Relaxed structures: amorphous Mg0.5Y0.5O1.07N0.12 on 4H-SiC

The learned potential PET-MAD made the insulator by melting and quenching. DFT then relaxed each cell, the stacks only partly.

A periodic stack with two interfaces, and hydrogen caps where the channel is cut (C120H24Mg25N7O64Si120Y25), relaxed in r2SCAN:
385
Lattice="9.2284 5.328 0 -9.2284 5.328 0 0 0 47.1314" pbc="T T T"
Si -1.524 2.667 0.01
Si 3.077 5.311 0.016
Si 1.533 2.638 0.097
Si 6.191 5.335 0.054
C -3.05 1.775 0.641
C 3.105 1.792 0.65
C -4.573 4.441 0.584
C -1.517 4.441 0.63
C 1.546 4.438 0.634
C 4.63 4.439 0.593
C -7.658 4.465 0.557
C -3.064 7.114 0.57
C 0.019 7.107 0.621
C 3.097 7.101 0.58
C -1.502 9.758 0.607
C -0.007 1.771 0.659
Si -3.073 1.779 2.518
Si -0.006 1.771 2.53
Si -7.685 4.446 2.486
Si -4.605 4.438 2.491
Si -1.536 4.44 2.515
Si 1.538 4.444 2.523
Si 4.614 4.436 2.508
Si -6.142 7.104 2.523
Si -3.077 7.105 2.492
Si 0.003 7.105 2.508
Si 3.081 7.103 2.494
Si -1.527 9.764 2.507
C -1.538 0.888 3.142
C 1.538 0.888 3.142
C -6.152 3.552 3.142
C -3.076 3.552 3.142
C 0 3.552 3.142
C 3.076 3.552 3.142
C 6.152 3.552 3.142
C -4.614 6.216 3.142
C -1.538 6.216 3.142
C 1.538 6.216 3.142
C 4.614 6.216 3.142
C 0 8.88 3.142
Si -1.538 0.888 5.036
Si 1.538 0.888 5.036
Si -6.152 3.552 5.036
Si -3.076 3.552 5.036
Si 0 3.552 5.036
Si 3.076 3.552 5.036
Si 6.152 3.552 5.036
Si -4.614 6.216 5.036
Si -1.538 6.216 5.036
Si 1.538 6.216 5.036
Si 4.614 6.216 5.036
Si 0 8.88 5.036
C -3.076 1.776 5.666
C 0 1.776 5.666
C 3.076 1.776 5.666
C -7.69 4.44 5.666
C -4.614 4.44 5.666
C -1.538 4.44 5.666
C 1.538 4.44 5.666
C 4.614 4.44 5.666
C 7.69 4.44 5.666
C -3.076 7.104 5.666
C 0 7.104 5.666
C 3.076 7.104 5.666
Si -3.076 1.776 7.554
Si 0 1.776 7.554
Si 3.076 1.776 7.554
Si -7.69 4.44 7.554
Si -4.614 4.44 7.554
Si -1.538 4.44 7.554
Si 1.538 4.44 7.554
Si 4.614 4.44 7.554
Si 7.69 4.44 7.554
Si -3.076 7.104 7.554
Si 0 7.104 7.554
Si 3.076 7.104 7.554
C 0 0 8.178
C -4.614 2.664 8.178
C -1.538 2.664 8.178
C 1.538 2.664 8.178
C 4.614 2.664 8.178
C -6.152 5.328 8.178
C -3.076 5.328 8.178
C 0 5.328 8.178
C 3.076 5.328 8.178
C 6.152 5.328 8.178
C -1.538 7.992 8.178
C 1.538 7.992 8.178
Si 0 0 10.071
Si -4.614 2.664 10.071
Si -1.538 2.664 10.071
Si 1.538 2.664 10.071
Si 4.614 2.664 10.071
Si -6.152 5.328 10.071
Si -3.076 5.328 10.071
Si 0 5.328 10.071
Si 3.076 5.328 10.071
Si 6.152 5.328 10.071
Si -1.538 7.992 10.071
Si 1.538 7.992 10.071
C -3.076 1.776 10.702
C 0 1.776 10.702
C 3.076 1.776 10.702
C -7.69 4.44 10.702
C -4.614 4.44 10.702
C -1.538 4.44 10.702
C 1.538 4.44 10.702
C 4.614 4.44 10.702
C 7.69 4.44 10.702
C -3.076 7.104 10.702
C 0 7.104 10.702
C 3.076 7.104 10.702
H -3.076 1.776 11.772
H 0 1.776 11.772
H 3.076 1.776 11.772
H -7.69 4.44 11.772
H -4.614 4.44 11.772
H -1.538 4.44 11.772
H 1.538 4.44 11.772
H 4.614 4.44 11.772
H 7.69 4.44 11.772
H -3.076 7.104 11.772
H 0 7.104 11.772
H 3.076 7.104 11.772
H -3.076 1.776 15.632
H 0 1.776 15.632
H 3.076 1.776 15.632
H -7.69 4.44 15.632
H -4.614 4.44 15.632
H -1.538 4.44 15.632
H 1.538 4.44 15.632
H 4.614 4.44 15.632
H 7.69 4.44 15.632
H -3.076 7.104 15.632
H 0 7.104 15.632
H 3.076 7.104 15.632
C -3.076 1.776 16.702
C 0 1.776 16.702
C 3.076 1.776 16.702
C -7.69 4.44 16.702
C -4.614 4.44 16.702
C -1.538 4.44 16.702
C 1.538 4.44 16.702
C 4.614 4.44 16.702
C 7.69 4.44 16.702
C -3.076 7.104 16.702
C 0 7.104 16.702
C 3.076 7.104 16.702
Si 0 0 17.333
Si -4.614 2.664 17.333
Si -1.538 2.664 17.333
Si 1.538 2.664 17.333
Si 4.614 2.664 17.333
Si -6.152 5.328 17.333
Si -3.076 5.328 17.333
Si 0 5.328 17.333
Si 3.076 5.328 17.333
Si 6.152 5.328 17.333
Si -1.538 7.992 17.333
Si 1.538 7.992 17.333
C 0 0 19.227
C -4.614 2.664 19.227
C -1.538 2.664 19.227
C 1.538 2.664 19.227
C 4.614 2.664 19.227
C -6.152 5.328 19.227
C -3.076 5.328 19.227
C 0 5.328 19.227
C 3.076 5.328 19.227
C 6.152 5.328 19.227
C -1.538 7.992 19.227
C 1.538 7.992 19.227
Si -3.076 1.776 19.85
Si 0 1.776 19.85
Si 3.076 1.776 19.85
Si -7.69 4.44 19.85
Si -4.614 4.44 19.85
Si -1.538 4.44 19.85
Si 1.538 4.44 19.85
Si 4.614 4.44 19.85
Si 7.69 4.44 19.85
Si -3.076 7.104 19.85
Si 0 7.104 19.85
Si 3.076 7.104 19.85
C -3.076 1.776 21.738
C 0 1.776 21.738
C 3.076 1.776 21.738
C -7.69 4.44 21.738
C -4.614 4.44 21.738
C -1.538 4.44 21.738
C 1.538 4.44 21.738
C 4.614 4.44 21.738
C 7.69 4.44 21.738
C -3.076 7.104 21.738
C 0 7.104 21.738
C 3.076 7.104 21.738
Si -1.538 0.888 22.369
Si 1.538 0.888 22.369
Si -6.152 3.552 22.369
Si -3.076 3.552 22.369
Si 0 3.552 22.369
Si 3.076 3.552 22.369
Si 6.152 3.552 22.369
Si -4.614 6.216 22.369
Si -1.538 6.216 22.369
Si 1.538 6.216 22.369
Si 4.614 6.216 22.369
Si 0 8.88 22.369
C -1.538 0.888 24.262
C 1.538 0.888 24.262
C -6.152 3.552 24.262
C -3.076 3.552 24.262
C 0 3.552 24.262
C 3.076 3.552 24.262
C 6.152 3.552 24.262
C -4.614 6.216 24.262
C -1.538 6.216 24.262
C 1.538 6.216 24.262
C 4.614 6.216 24.262
C 0 8.88 24.262
Si -0.003 1.769 24.933
Si 3.071 1.78 24.885
Si -4.615 4.439 24.879
Si -1.539 4.438 24.893
Si 1.533 4.44 24.915
Si 4.61 4.441 24.909
Si 7.688 4.446 24.915
Si -3.08 7.102 24.873
Si -0.009 7.098 24.889
Si 3.078 7.094 24.884
Si 6.154 7.098 24.906
Si 1.528 9.771 24.897
C -3.099 7.096 26.743
C -0.019 1.764 26.849
C 3.058 1.785 26.762
C -4.624 4.439 26.773
C -1.56 4.435 26.781
C 1.511 4.442 26.834
C 4.588 4.438 26.826
C 7.662 4.446 26.81
C -0.034 7.09 26.772
C 3.071 7.079 26.778
C 6.138 7.093 26.821
C 1.516 9.762 26.773
Si -6.181 5.337 27.348
Si 1.517 7.977 27.331
Si 1.527 2.651 27.441
Si -3.083 5.339 27.365
Si -4.626 7.97 27.392
Si -1.577 7.994 27.367
Si 4.587 7.991 27.36
Si -1.551 2.675 27.45
Si -0.05 5.322 27.453
Si 3.043 5.316 27.46
Si 6.132 5.309 27.466
Si -0.023 10.617 27.564
O 1.535 7.832 28.94
O -4.662 2.719 29.048
O -6.117 5.402 28.975
O -3.119 5.383 29.042
O -4.523 7.959 29.03
O -1.661 7.952 28.995
O 1.601 2.631 29.09
O -1.683 2.75 29.099
O -0.153 5.233 29.099
O 6.021 5.364 29.147
O 3.013 5.301 29.169
N 0.028 10.491 29.246
Mg -4.717 4.559 29.86
Mg 6.06 7.12 29.95
Mg -7.558 6.135 29.982
Mg -3.013 7.094 30.084
Y -0.039 8.369 30.357
Y 4.543 4.218 30.47
Y 1.29 4.321 30.49
Y 2.922 7.419 30.545
Y -1.803 4.426 30.695
Mg -0.807 0.663 30.82
O 2.037 9.24 31.285
O 1.261 6.475 31.49
O -2.031 1.938 31.623
N -3.85 4.247 31.623
O -1.547 6.705 31.56
O -3.989 7.756 31.746
O 0.89 1.52 31.76
O 4.479 6.287 31.756
O 2.881 3.989 31.959
O -0.839 9.7 32.045
O -0.201 4.138 32.267
Mg -4.34 5.853 32.769
Y -3.667 2.516 32.937
Mg -0.618 2.291 33.018
Mg 2.306 2.507 33.048
Y -7.931 4.903 33.034
Y -2.459 8.643 33.01
Y -0.028 6.148 33.162
Mg 3.468 5.271 33.322
O -6.163 6.124 33.382
O 5.194 4.584 34.291
O 0.068 0.898 34.408
O -1.984 2.841 34.473
O 1.874 5.765 34.523
N -1.342 7.621 34.599
O -3.94 5.397 34.717
O 4.614 7.505 35.044
O 2.576 2.988 35.097
N 1.792 9.371 35.314
Mg -3.398 3.724 35.543
Y -6.124 6.027 35.574
Mg 5.657 5.954 35.692
Mg -2.775 6.646 35.661
Y -0.42 9.44 35.72
Mg -0.818 1.917 35.783
Mg 4.301 3.623 35.8
Mg 1.341 4.356 35.946
Y 2.599 7.456 35.961
O 7.401 5.739 36.562
O -4.275 7.344 36.677
O 0.108 3.135 37.022
O 4.701 5.016 37.195
O -3.057 4.132 37.36
O 1.316 5.834 37.366
O -0.915 8.528 37.655
O -6.893 6.22 37.795
N 3.21 7.89 38.239
Y 6.704 4.521 38.395
Mg 1.269 2.411 38.486
Y -1.345 3.829 38.614
Y 3.055 5.552 38.664
Y -4.919 7.183 38.741
Mg -4.263 3.456 38.751
Y 0.05 7.064 38.889
O 2.845 3.403 38.971
Y -6.929 4.399 38.979
O -4.938 5.163 39.811
O -3.396 8.289 39.829
O -1.216 5.556 39.936
O 7.372 5.698 39.98
O -0.002 2.72 40.051
O -2.896 3.175 40.103
O 1.588 5.837 40.333
N 0.721 8.856 40.308
Mg -0.403 10.315 40.959
Mg -1.688 1.983 41.124
Y -3.168 5.008 41.381
Y 0.401 4.345 41.559
Y 1.546 7.389 41.709
Mg -3.302 8.45 41.732
O -0.657 0.569 42.641
O -1.54 3.519 42.655
O -2.901 6.879 42.843
O 5.853 4.644 42.881
O 0.185 6.311 42.938
O 1.638 3.392 43.05
O -4.354 4.564 43.154
O 3.013 7.052 43.207
Y 0.015 2.134 44.093
Y 4.677 5.983 44.15
Y 7.642 4.427 44.205
Y -6.022 3.679 44.297
Mg -1.355 6.321 44.294
Mg -2.888 3.649 44.393
Mg -4.248 6.301 44.36
Mg 1.474 6.214 44.524
Mg 2.843 3.359 44.599
N -4.464 2.606 45.334
O -0.065 0.14 45.431
O 4.516 2.657 45.391
O 3.02 5.197 45.431
O -2.872 5.378 45.433
O -1.469 7.962 45.438
O -1.533 2.709 45.495
O 6.224 5.322 45.54
O 0.008 5.378 45.49
O -5.921 5.484 45.465
O 1.58 7.966 45.46
O 1.497 2.556 45.616
Si 0.019 0.031 47.084
Si -4.557 2.649 47.053
Si 4.618 2.667 47.063
Si -3.019 5.332 47.107
Si 0.01 5.324 47.121
Si -6.093 5.378 47.106
Si -1.504 7.982 47.099
Si 1.548 8 47.108

A periodic stack with two interfaces, and hydrogen caps where the channel is cut (C120H24Mg25N7O64Si120Y25), relaxed in r2SCAN:
385
Lattice="9.2284 5.328 0 -9.2284 5.328 0 0 0 46.6005" pbc="T T T"
Si -1.541 2.658 0.016
Si -6.145 5.337 0.027
Si -4.569 8.001 0.01
Si 3.091 5.295 0.374
C -3.087 1.782 0.612
C 0.01 1.767 0.625
C -4.606 4.422 0.575
C -1.517 4.438 0.602
C 1.541 4.41 0.62
C -6.115 7.105 0.637
C -3.043 7.101 0.612
C 0.03 7.086 0.595
C 3.079 7.1 0.59
C -1.521 9.76 0.614
C 1.546 9.76 0.612
C 4.639 4.436 0.665
Si -3.076 1.782 2.496
Si 0 1.769 2.502
Si -4.603 4.436 2.479
Si -1.538 4.446 2.482
Si 1.529 4.429 2.543
Si -6.144 7.1 2.514
Si -3.068 7.097 2.489
Si -0.001 7.102 2.489
Si 3.077 7.111 2.543
Si -1.532 9.768 2.49
Si 1.531 9.765 2.502
Si 4.625 4.434 2.559
C -1.538 0.888 3.142
C 1.538 0.888 3.142
C -6.152 3.552 3.142
C -3.076 3.552 3.142
C 0 3.552 3.142
C 3.076 3.552 3.142
C 6.152 3.552 3.142
C -4.614 6.216 3.142
C -1.538 6.216 3.142
C 1.538 6.216 3.142
C 4.614 6.216 3.142
C 0 8.88 3.142
Si -1.538 0.888 5.036
Si 1.538 0.888 5.036
Si -6.152 3.552 5.036
Si -3.076 3.552 5.036
Si 0 3.552 5.036
Si 3.076 3.552 5.036
Si 6.152 3.552 5.036
Si -4.614 6.216 5.036
Si -1.538 6.216 5.036
Si 1.538 6.216 5.036
Si 4.614 6.216 5.036
Si 0 8.88 5.036
C -3.076 1.776 5.666
C 0 1.776 5.666
C 3.076 1.776 5.666
C -7.69 4.44 5.666
C -4.614 4.44 5.666
C -1.538 4.44 5.666
C 1.538 4.44 5.666
C 4.614 4.44 5.666
C 7.69 4.44 5.666
C -3.076 7.104 5.666
C 0 7.104 5.666
C 3.076 7.104 5.666
Si -3.076 1.776 7.554
Si 0 1.776 7.554
Si 3.076 1.776 7.554
Si -7.69 4.44 7.554
Si -4.614 4.44 7.554
Si -1.538 4.44 7.554
Si 1.538 4.44 7.554
Si 4.614 4.44 7.554
Si 7.69 4.44 7.554
Si -3.076 7.104 7.554
Si 0 7.104 7.554
Si 3.076 7.104 7.554
C 0 0 8.178
C -4.614 2.664 8.178
C -1.538 2.664 8.178
C 1.538 2.664 8.178
C 4.614 2.664 8.178
C -6.152 5.328 8.178
C -3.076 5.328 8.178
C 0 5.328 8.178
C 3.076 5.328 8.178
C 6.152 5.328 8.178
C -1.538 7.992 8.178
C 1.538 7.992 8.178
Si 0 0 10.071
Si -4.614 2.664 10.071
Si -1.538 2.664 10.071
Si 1.538 2.664 10.071
Si 4.614 2.664 10.071
Si -6.152 5.328 10.071
Si -3.076 5.328 10.071
Si 0 5.328 10.071
Si 3.076 5.328 10.071
Si 6.152 5.328 10.071
Si -1.538 7.992 10.071
Si 1.538 7.992 10.071
C -3.076 1.776 10.702
C 0 1.776 10.702
C 3.076 1.776 10.702
C -7.69 4.44 10.702
C -4.614 4.44 10.702
C -1.538 4.44 10.702
C 1.538 4.44 10.702
C 4.614 4.44 10.702
C 7.69 4.44 10.702
C -3.076 7.104 10.702
C 0 7.104 10.702
C 3.076 7.104 10.702
H -3.076 1.776 11.772
H 0 1.776 11.772
H 3.076 1.776 11.772
H -7.69 4.44 11.772
H -4.614 4.44 11.772
H -1.538 4.44 11.772
H 1.538 4.44 11.772
H 4.614 4.44 11.772
H 7.69 4.44 11.772
H -3.076 7.104 11.772
H 0 7.104 11.772
H 3.076 7.104 11.772
H -3.076 1.776 15.632
H 0 1.776 15.632
H 3.076 1.776 15.632
H -7.69 4.44 15.632
H -4.614 4.44 15.632
H -1.538 4.44 15.632
H 1.538 4.44 15.632
H 4.614 4.44 15.632
H 7.69 4.44 15.632
H -3.076 7.104 15.632
H 0 7.104 15.632
H 3.076 7.104 15.632
C -3.076 1.776 16.702
C 0 1.776 16.702
C 3.076 1.776 16.702
C -7.69 4.44 16.702
C -4.614 4.44 16.702
C -1.538 4.44 16.702
C 1.538 4.44 16.702
C 4.614 4.44 16.702
C 7.69 4.44 16.702
C -3.076 7.104 16.702
C 0 7.104 16.702
C 3.076 7.104 16.702
Si 0 0 17.333
Si -4.614 2.664 17.333
Si -1.538 2.664 17.333
Si 1.538 2.664 17.333
Si 4.614 2.664 17.333
Si -6.152 5.328 17.333
Si -3.076 5.328 17.333
Si 0 5.328 17.333
Si 3.076 5.328 17.333
Si 6.152 5.328 17.333
Si -1.538 7.992 17.333
Si 1.538 7.992 17.333
C 0 0 19.227
C -4.614 2.664 19.227
C -1.538 2.664 19.227
C 1.538 2.664 19.227
C 4.614 2.664 19.227
C -6.152 5.328 19.227
C -3.076 5.328 19.227
C 0 5.328 19.227
C 3.076 5.328 19.227
C 6.152 5.328 19.227
C -1.538 7.992 19.227
C 1.538 7.992 19.227
Si -3.076 1.776 19.85
Si 0 1.776 19.85
Si 3.076 1.776 19.85
Si -7.69 4.44 19.85
Si -4.614 4.44 19.85
Si -1.538 4.44 19.85
Si 1.538 4.44 19.85
Si 4.614 4.44 19.85
Si 7.69 4.44 19.85
Si -3.076 7.104 19.85
Si 0 7.104 19.85
Si 3.076 7.104 19.85
C -3.076 1.776 21.738
C 0 1.776 21.738
C 3.076 1.776 21.738
C -7.69 4.44 21.738
C -4.614 4.44 21.738
C -1.538 4.44 21.738
C 1.538 4.44 21.738
C 4.614 4.44 21.738
C 7.69 4.44 21.738
C -3.076 7.104 21.738
C 0 7.104 21.738
C 3.076 7.104 21.738
Si -1.538 0.888 22.369
Si 1.538 0.888 22.369
Si -6.152 3.552 22.369
Si -3.076 3.552 22.369
Si 0 3.552 22.369
Si 3.076 3.552 22.369
Si 6.152 3.552 22.369
Si -4.614 6.216 22.369
Si -1.538 6.216 22.369
Si 1.538 6.216 22.369
Si 4.614 6.216 22.369
Si 0 8.88 22.369
C -1.538 0.888 24.262
C 1.538 0.888 24.262
C -6.152 3.552 24.262
C -3.076 3.552 24.262
C 0 3.552 24.262
C 3.076 3.552 24.262
C 6.152 3.552 24.262
C -4.614 6.216 24.262
C -1.538 6.216 24.262
C 1.538 6.216 24.262
C 4.614 6.216 24.262
C 0 8.88 24.262
Si -0.023 1.768 24.838
Si 1.532 4.46 24.845
Si -3.079 1.781 24.918
Si -4.624 4.423 24.911
Si -1.541 4.444 24.899
Si 4.625 4.447 24.901
Si -6.145 7.088 24.856
Si -3.079 7.11 24.896
Si -0.011 7.11 24.915
Si 3.081 7.109 24.915
Si -1.527 9.769 24.929
Si 1.538 9.757 24.923
C -0.051 1.791 26.728
C -3.078 1.783 26.812
C 3.053 1.765 26.801
C -4.63 4.408 26.795
C -1.543 4.457 26.772
C 1.517 4.476 26.803
C 4.62 4.454 26.792
C 7.715 4.461 26.829
C -3.111 7.111 26.767
C -0.025 7.114 26.802
C 3.061 7.1 26.808
C 1.54 9.756 26.803
Si 1.483 2.678 26.888
Si 4.606 2.684 27.422
Si -3.099 5.323 27.352
Si 3.089 5.333 27.422
Si 6.178 5.338 27.421
Si -1.575 8.005 27.445
Si 0.058 0.044 27.523
Si -1.56 2.714 27.476
Si -6.153 5.259 27.518
Si -0.062 5.361 27.464
Si 1.51 7.989 27.45
Si 4.608 7.959 27.485
O 4.432 2.739 29.046
O -3.121 5.246 28.96
O -1.502 2.706 29.077
O 3.03 5.323 29.067
O 6.169 5.336 29.099
O -0.032 5.423 29.104
O 1.495 7.944 29.099
O 4.601 7.874 29.147
O -1.756 7.968 29.053
N 0.26 0.345 29.167
N -6.13 5.329 29.222
Y 2.281 2.017 29.601
Mg -1.439 0.987 29.93
Mg -4.52 4.376 29.964
Mg 1.535 6.192 29.972
Mg 1.481 9.671 30.018
Mg 5.918 3.552 30.126
Mg 4.566 6.066 30.075
Y -1.896 6.145 30.434
O 4.952 4.832 31.601
O -2.531 7.84 31.586
N 2.087 2.415 31.687
O -4.111 5.246 31.653
O -1.367 1.067 31.892
O 1.945 6.16 31.891
O -7.497 4.502 32.059
O -1.048 5.019 32.126
Mg -5.933 5.991 32.199
Y -0.117 2.902 32.478
Y 3.079 4.146 32.756
Mg 0.014 10.56 32.813
Mg 6.294 6.961 33.041
Mg 0.411 5.768 33.07
O 4.519 7.857 33.144
Y 2.385 8.031 33.207
Y 6.408 3.752 33.275
Y -3.01 5.195 33.546
O -1.987 3.185 33.939
O 1.06 4.158 33.952
O -5.507 6.312 34.054
O -0.798 9.331 34.078
O 0.228 1.283 34.297
O 4.46 3.715 34.425
O 0.88 6.914 34.498
O -2.534 7.204 34.543
O 6.305 5.843 34.628
O 2.682 9.002 35.175
Y -4.452 2.753 35.329
Y -7.152 5.787 35.272
Mg -4.353 7.307 35.3
Mg 8.07 5.506 35.487
Y -0.459 3.148 35.627
O -3.784 4.817 35.62
Y -0.688 7.656 35.698
Mg 4.967 5.041 35.807
O 3.504 6.297 35.785
Y 1.639 5.351 36.077
O -0.706 5.209 36.333
O 1.612 3.125 36.552
O 0.054 9.626 36.681
O -1.159 1.636 37.019
O -4.382 7.552 37.261
O -6.596 5.542 37.362
Y 2.187 8.59 37.427
O 5.889 5.237 37.524
O -4.803 3.029 37.624
O 0.913 6.844 37.621
Y -4.24 5.239 37.716
Y 2.698 2.332 38.25
Y -2.926 1.911 38.308
Mg -0.87 5.293 38.316
Y -0.035 0.129 38.588
Mg 5.398 3.726 38.62
O -2.511 4.248 38.888
O 3.563 3.873 39.399
O 1.31 9.147 39.481
O 1.234 1.49 39.705
O 0.399 4.718 39.729
O -4.875 5.995 39.734
O -1.506 6.923 39.677
O -1.55 1.261 39.86
Y 0.632 6.888 40.108
O 6.068 4.021 40.461
Y -0.315 2.934 40.801
Y -2.961 5.548 40.757
Y -6.646 5.34 40.943
Mg 6.849 5.584 41.302
Y 4.03 3.603 41.416
Mg -1.718 8.234 41.368
O -1.62 4.399 42.094
O 2.972 1.828 42.252
N 0.068 7.199 42.262
O -4.743 4.523 42.375
O -3.095 7.3 42.441
O 6.135 6.865 42.512
O -1.506 9.768 42.642
O -0.036 1.989 42.728
O -7.564 4.572 42.734
O 3.383 5.316 42.68
Y -3.054 3.503 43.453
Y 1.552 6.25 43.524
Mg 0.098 8.989 43.573
Mg 1.452 1.023 43.702
Mg -1.425 6.235 43.73
Mg 4.807 6.152 43.732
Y -4.69 6.424 43.692
Mg 7.729 6.148 43.84
Mg -6.184 3.807 43.875
Mg -2.818 8.89 44.008
Mg 0.036 3.376 44.104
N -3.038 5.332 44.794
N 0.126 5.254 44.797
O 4.446 7.914 44.84
O -9.188 5.331 44.92
N 6.13 5.314 44.89
O -1.378 7.962 44.924
O 1.634 8.022 44.896
O -1.555 2.601 44.967
O 1.575 2.58 44.979
O 4.751 2.802 44.989
O -6.207 5.407 44.985
Si -3.044 5.326 46.476
Si 0.014 5.312 46.49
Si 6.172 5.333 46.537
Si 4.622 7.979 46.531
Si 1.574 2.617 46.594
Si -1.497 7.982 46.572
Si 1.53 7.997 46.565
Si 0.004 10.651 46.563
